Relaxed crystal structures

Rb2NaBiCl6 (Fm-3m), relaxed in HSEsol:
{"group": "Fm-3m", "cell": {"a": 10.724}, "sites": [["Rb", "8c", 0.25, 0.25, 0.25], ["Na", "4a", 0, 0, 0], ["Bi", "4b", 0.5, 0.5, 0.5], ["Cl", "24e", 0.2512, 0, 0]]}

Rb2TeCl6 (Fm-3m), relaxed in HSEsol:
{"group": "Fm-3m", "cell": {"a": 10.237}, "sites": [["Rb", "8c", 0.25, 0.25, 0.25], ["Te", "4a", 0, 0, 0], ["Cl", "24e", 0.2463, 0, 0]]}

Rb2AgRhCl6 (Fm-3m), relaxed in HSEsol:
{"group": "Fm-3m", "cell": {"a": 9.948}, "sites": [["Rb", "8c", 0.25, 0.25, 0.25], ["Rh", "4a", 0, 0, 0], ["Ag", "4b", 0.5, 0.5, 0.5], ["Cl", "24e", 0.2342, 0, 0]]}

Rb2CuRhCl6 (Fm-3m), relaxed in HSEsol:
{"group": "Fm-3m", "cell": {"a": 9.667}, "sites": [["Rb", "8c", 0.25, 0.25, 0.25], ["Rh", "4a", 0, 0, 0], ["Cu", "4b", 0.5, 0.5, 0.5], ["Cl", "24e", 0.2424, 0, 0]]}

Rb2PtCl6 (Fm-3m), relaxed in HSEsol:
{"group": "Fm-3m", "cell": {"a": 9.921}, "sites": [["Rb", "8c", 0.25, 0.25, 0.25], ["Pt", "4a", 0, 0, 0], ["Cl", "24e", 0.2323, 0, 0]]}

Rb2CuInCl6 (Fm-3m), relaxed in HSEsol:
{"group": "Fm-3m", "cell": {"a": 10.023}, "sites": [["Rb", "8c", 0.25, 0.25, 0.25], ["In", "4a", 0, 0, 0], ["Cu", "4b", 0.5, 0.5, 0.5], ["Cl", "24e", 0.2503, 0, 0]]}

Rb2CuInCl6 (Cc), no spin, relaxed in HSEsol:
{"group": "Cc", "cell": {"a": 9.111, "b": 10.816, "c": 10.641, "beta": 91.4}, "sites": [["Rb", "4a", 0, 0.0083, 0], ["Rb", "4a", 0.0196, 0.4878, 0.9781], ["Cu", "4a", 0.2569, 0.2064, 0.2787], ["In", "4a", 0.262, 0.239, 0.7354], ["Cl", "4a", 0.0356, 0.2566, 0.1883], ["Cl", "4a", 0.2219, 0.2364, 0.4967], ["Cl", "4a", 0.2436, 0.4647, 0.7302], ["Cl", "4a", 0.2815, 0.0038, 0.7231], ["Cl", "4a", 0.3021, 0.2349, 0.9618], ["Cl", "4a", 0.4861, 0.2912, 0.2585]]}

Rb2AuRhCl6 (Fm-3m), relaxed in HSEsol:
{"group": "Fm-3m", "cell": {"a": 9.923}, "sites": [["Rb", "8c", 0.25, 0.25, 0.25], ["Rh", "4a", 0, 0, 0], ["Au", "4b", 0.5, 0.5, 0.5], ["Cl", "24e", 0.236, 0, 0]]}

Rb2SnCl6 (Fm-3m), relaxed in HSEsol:
{"group": "Fm-3m", "cell": {"a": 10.112}, "sites": [["Rb", "8c", 0.25, 0.25, 0.25], ["Sn", "4a", 0, 0, 0], ["Cl", "24e", 0.2398, 0, 0]]}

Rb2CuRhCl6 (Cc), no spin, relaxed in HSEsol:
{"group": "Cc", "cell": {"a": 8.569, "b": 10.635, "c": 10.577, "beta": 90.83}, "sites": [["Rb", "4a", 0, 0.013, 0], ["Rb", "4a", 0.024, 0.4902, 0.9877], ["Cu", "4a", 0.2586, 0.1935, 0.2986], ["Rh", "4a", 0.2611, 0.2337, 0.7365], ["Cl", "4a", 0.0315, 0.2606, 0.2068], ["Cl", "4a", 0.2309, 0.2414, 0.5127], ["Cl", "4a", 0.2487, 0.4494, 0.7402], ["Cl", "4a", 0.2789, 0.012, 0.7279], ["Cl", "4a", 0.2864, 0.2336, 0.9524], ["Cl", "4a", 0.4894, 0.2896, 0.2511]]}

Rb2CuRhCl6 (P-3m1), relaxed in HSEsol:
{"group": "P-3m1", "cell": {"a": 6.903, "c": 6.029}, "sites": [["Rb", "2d", "1/3", "2/3", 0.7787], ["Rh", "1a", 0, 0, 0], ["Cu", "1b", 0, 0, 0.5], ["Cl", "6i", 0.1577, 0.8423, 0.2272]]}

Rb2CuRhCl6 (C2/c), relaxed in HSEsol:
{"group": "C2/c", "cell": {"a": 11.967, "b": 6.972, "c": 12.417, "beta": 82.26}, "sites": [["Rb", "8f", 0.3452, 0.002, 0.8934], ["Rh", "4a", 0, 0, 0], ["Cu", "4e", 0, 0.0654, 0.25], ["Cl", "8f", 0.1393, 0.9788, 0.1133], ["Cl", "8f", 0.9099, 0.2319, 0.1168], ["Cl", "8f", 0.9006, 0.7584, 0.1011]]}
